Relaxed surfaces of SnV2I6 (R3m)

Miller indices refer to the conventional cell with roughly a = 12.7 Å, c = 20.7 Å. A slab's termination, or an adsorbate's site, needn't be the most stable one. Unless it was free, the lattice is the bulk crystal's, which may come from another functional.

A (0001) slab (36 I, 6 Sn and 12 V atoms, net moment 36 μB), relaxed in r2SCAN+rVV10 with the first 18 atoms held:
54
Lattice="12.6205 0 0 -6.3102 10.9296 0 0 0 25.3694" pbc="T T F"
I -2.127 6.058 10.949
I 2.127 6.058 10.949
I 0 9.743 10.949
I 4.352 2.513 10.998
I 8.268 2.513 10.998
I 6.31 5.904 10.998
I 0 2.706 11.245
I -3.966 9.576 11.245
I 3.966 9.576 11.245
I 0 7.286 14.125
I 0 0 14.622
I 4.237 0.188 14.576
I 8.383 0.188 14.576
I 2.282 3.575 14.576
I 10.339 3.575 14.576
I 4.355 7.166 14.576
I 8.266 7.166 14.576
I 6.31 3.643 14.691
I 0 0 7.216
I -2.084 3.829 7.73
I 2.084 3.829 7.73
I -4.036 7.21 7.73
I 4.036 7.21 7.73
I -1.952 10.82 7.73
I 1.952 10.82 7.73
I 6.31 3.643 7.789
I 0 7.286 7.85
Sn 2.062 1.19 9.366
V 6.31 1.212 9.36
Sn 10.559 1.19 9.366
V 0 4.908 9.415
V 4.205 4.859 9.36
V 8.416 4.859 9.36
V -2.06 8.476 9.415
V 2.06 8.476 9.415
Sn 6.31 8.549 9.366
V 2.111 1.219 16.201
V 10.51 1.219 16.201
Sn 0 4.899 16.229
Sn -2.068 8.48 16.229
Sn 2.068 8.48 16.229
V 6.31 8.493 16.201
V 6.31 1.267 16.259
V 4.252 4.831 16.259
V 8.368 4.831 16.259
I 0 2.262 17.841
I 4.198 2.424 17.799
I 8.423 2.424 17.799
I 6.31 6.083 17.799
I -4.351 9.799 17.841
I 4.351 9.799 17.841
I -2.351 5.929 18.099
I 2.351 5.929 18.099
I 0 10.002 18.099

A (11-20) slab (36 I, 6 Sn and 12 V atoms, net moment 36 μB), relaxed in r2SCAN+rVV10 with the first 36 atoms held:
54
Lattice="9.9972 0 0 -5.9349 14.9665 0 0 0 29.3505" pbc="T T F"
Sn 8.254 1.635 11.52
I 3.589 3.82 11.52
I 7.442 4.62 11.52
V 2.895 6.635 11.52
I -1.675 8.859 11.52
I 2.24 9.439 11.52
V -2.332 11.631 11.52
I 2.624 13.435 11.52
I -2.686 14.472 11.52
I 0.814 6.363 13.475
I 4.97 6.942 13.478
V 5.555 4.137 13.627
V 0.266 9.19 13.578
I -4.272 11.141 13.593
I -0.446 11.962 13.648
Sn -5.065 14.147 13.59
I 6.163 1.338 13.802
I 0.29 2.285 13.864
I -1.803 8.822 15.549
I 2.321 9.768 15.487
I 7.52 4.478 15.703
V -2.411 11.62 15.723
V 8.232 1.706 15.772
I 3.694 3.657 15.757
Sn 2.901 6.663 15.76
I 2.845 13.846 15.875
I -2.996 14.425 15.873
I 6.291 1.376 17.83
I 0.209 1.955 17.83
V 5.634 4.147 17.83
I 0.593 5.952 17.83
I 5.28 6.989 17.83
Sn 0.288 9.118 17.83
I -4.377 11.303 17.83
I -0.524 12.103 17.83
V -5.071 14.119 17.83
Sn 2.888 6.722 7.254
I 3.698 3.754 7.426
I 2.089 9.695 7.473
I 6.229 1.501 9.282
I -0.723 11.788 9.282
I 0.874 6.377 9.42
I 4.903 6.99 9.435
V 5.444 4.121 9.537
V 0.331 9.26 9.552
V 8.297 1.776 19.798
V -2.522 11.604 19.813
I 2.905 13.86 19.931
I -3.063 14.473 19.916
I 7.243 4.305 20.068
I -1.737 8.984 20.069
I 0.058 2.212 21.878
I -4.268 11.237 21.924
Sn -5.078 14.205 22.097

A (01-15) slab (54 I, 9 Sn and 18 V atoms, net moment 54 μB), relaxed in r2SCAN+rVV10 with the first 33 atoms held:
81
Lattice="12.6205 0 0 6.3102 19.4596 0 0 0 27.1251" pbc="T T F"
I 2.282 3.169 11.124
I 10.339 3.169 11.124
I 6.31 3.273 11.209
I 4.352 10.144 11.994
I 8.268 10.144 11.994
Sn 12.62 4.985 12.202
I 12.62 10.412 12.156
I 4.237 -0.002 12.316
I 8.383 -0.002 12.316
V 4.252 4.937 12.26
V 8.369 4.937 12.26
I 6.31 19.298 12.425
I 6.31 6.664 13.249
I 12.62 15.712 13.241
V 2.107 1.532 13.474
V 10.513 1.532 13.474
V 6.31 1.6 13.514
I 2.344 6.612 13.584
I 10.277 6.612 13.584
I 8.266 15.758 13.706
I 16.975 15.758 13.706
I 4.183 3.214 14.545
I 8.438 3.214 14.545
I 12.62 3.087 14.645
V 6.31 17.575 14.757
Sn 10.55 17.569 14.786
Sn 14.691 17.569 14.786
I 10.339 12.397 14.969
I 14.902 12.397 14.969
I 6.31 12.501 15.053
I 8.268 19.373 15.838
I 16.973 19.373 15.838
I 6.31 0.181 16.001
I 8.638 13.436 7.312
I 16.603 13.436 7.312
I 12.62 13.534 7.407
Sn 6.31 15.478 8.339
I 10.537 10.231 8.482
I 14.704 10.231 8.482
I 6.31 10.097 8.589
V 10.564 15.093 8.63
V 14.677 15.093 8.63
I 12.62 6.467 9.335
I 12.62 16.847 9.292
V 4.203 11.781 9.628
V 8.417 11.781 9.628
I 8.651 16.893 9.593
I 16.59 16.893 9.593
V 12.62 11.812 9.699
I 4.36 6.542 9.852
I 8.261 6.542 9.852
I 6.31 13.48 10.625
I 10.484 13.384 10.798
I 14.757 13.384 10.798
Sn 10.558 8.315 10.931
Sn 14.683 8.315 10.931
V 6.31 8.352 10.915
Sn 12.62 14.241 16.05
V 8.368 14.174 16.102
V 16.873 14.174 16.102
I 12.62 9.228 16.178
I 4.234 9.114 16.368
I 8.387 9.114 16.368
I 6.31 15.886 17.104
I 6.31 5.528 17.179
V 10.507 10.81 17.346
V 14.734 10.81 17.346
V 6.31 10.834 17.413
I 10.274 15.845 17.441
I 14.967 15.845 17.441
I 1.914 5.694 17.552
I 10.706 5.694 17.552
V 12.62 7.547 18.382
I 4.205 12.484 18.4
I 8.416 12.484 18.4
I 12.62 12.372 18.501
Sn 4.247 7.176 18.697
Sn 8.374 7.176 18.697
I 10.679 9.182 19.676
I 14.562 9.182 19.676
I 6.31 9.457 19.855

A (10-14) slab (54 I, 9 Sn and 18 V atoms, net moment 54 μB), relaxed in r2SCAN+rVV10 with the first 45 atoms held:
81
Lattice="12.6205 0 0 0 16.1003 0 0 0 31.5129" pbc="T T F"
I 6.31 14.044 11.927
I 1.955 14.345 12.284
I 10.665 14.345 12.284
Sn 6.31 1 12.81
V 2.058 1.074 12.816
V 10.562 1.074 12.816
I 2.127 3.913 13.176
I 10.493 3.913 13.176
I 6.31 4.074 13.155
I 0 10.958 13.926
I 4.237 10.768 13.964
I 8.383 10.768 13.964
V 0 13.831 14.318
Sn 4.24 13.855 14.334
Sn 8.38 13.855 14.334
I 0 0.578 14.743
I 3.966 0.854 14.94
I 8.654 0.854 14.94
I 2.282 7.703 15.404
I 10.339 7.703 15.404
I 6.31 7.69 15.537
V 2.107 10.527 15.87
V 6.31 10.509 15.947
V 10.513 10.527 15.87
I 1.958 13.351 16.36
I 10.663 13.351 16.36
I 0 4.152 16.573
I 6.31 13.28 16.666
I 4.355 4.452 16.93
I 8.266 4.452 16.93
Sn 0 7.207 17.457
V 4.252 7.282 17.463
V 8.369 7.282 17.463
I 4.183 10.121 17.823
I 8.438 10.121 17.823
I 0 10.281 17.802
I 2.073 0.875 18.61
I 10.547 0.875 18.61
I 6.31 1.066 18.572
V 6.31 3.938 18.965
Sn 2.07 3.962 18.981
Sn 10.55 3.962 18.981
I 6.31 6.786 19.39
I 2.344 7.062 19.586
I 10.277 7.062 19.586
I 0 7.682 7.256
I 4.393 7.844 7.642
I 8.228 7.844 7.642
I 6.31 4.528 9.303
I 2.077 4.786 9.362
I 10.544 4.786 9.362
Sn 2.062 7.803 9.499
Sn 10.559 7.803 9.499
V 6.31 7.279 9.586
I 4.003 1.509 10.747
I 8.617 1.509 10.747
I 0 1.532 10.882
V 4.197 4.322 11.242
V 8.424 4.322 11.242
V 0 4.365 11.323
I 4.365 7.134 11.664
I 8.256 7.134 11.664
I 0 7.081 11.977
I 3.965 13.881 19.995
I 8.655 13.881 19.995
I 0 13.905 20.141
V 4.203 0.574 20.498
V 8.417 0.574 20.498
V 0 0.642 20.592
I 4.37 3.398 21.013
I 8.251 3.398 21.013
I 0 3.408 21.318
Sn 6.31 13.076 22.121
V 2.053 13.636 22.1
V 10.568 13.636 22.1
I 6.31 0.019 22.374
I 2.129 0.278 22.472
I 10.492 0.278 22.472
I 0 12.923 23.826
I 3.981 12.983 24.011
I 8.639 12.983 24.011
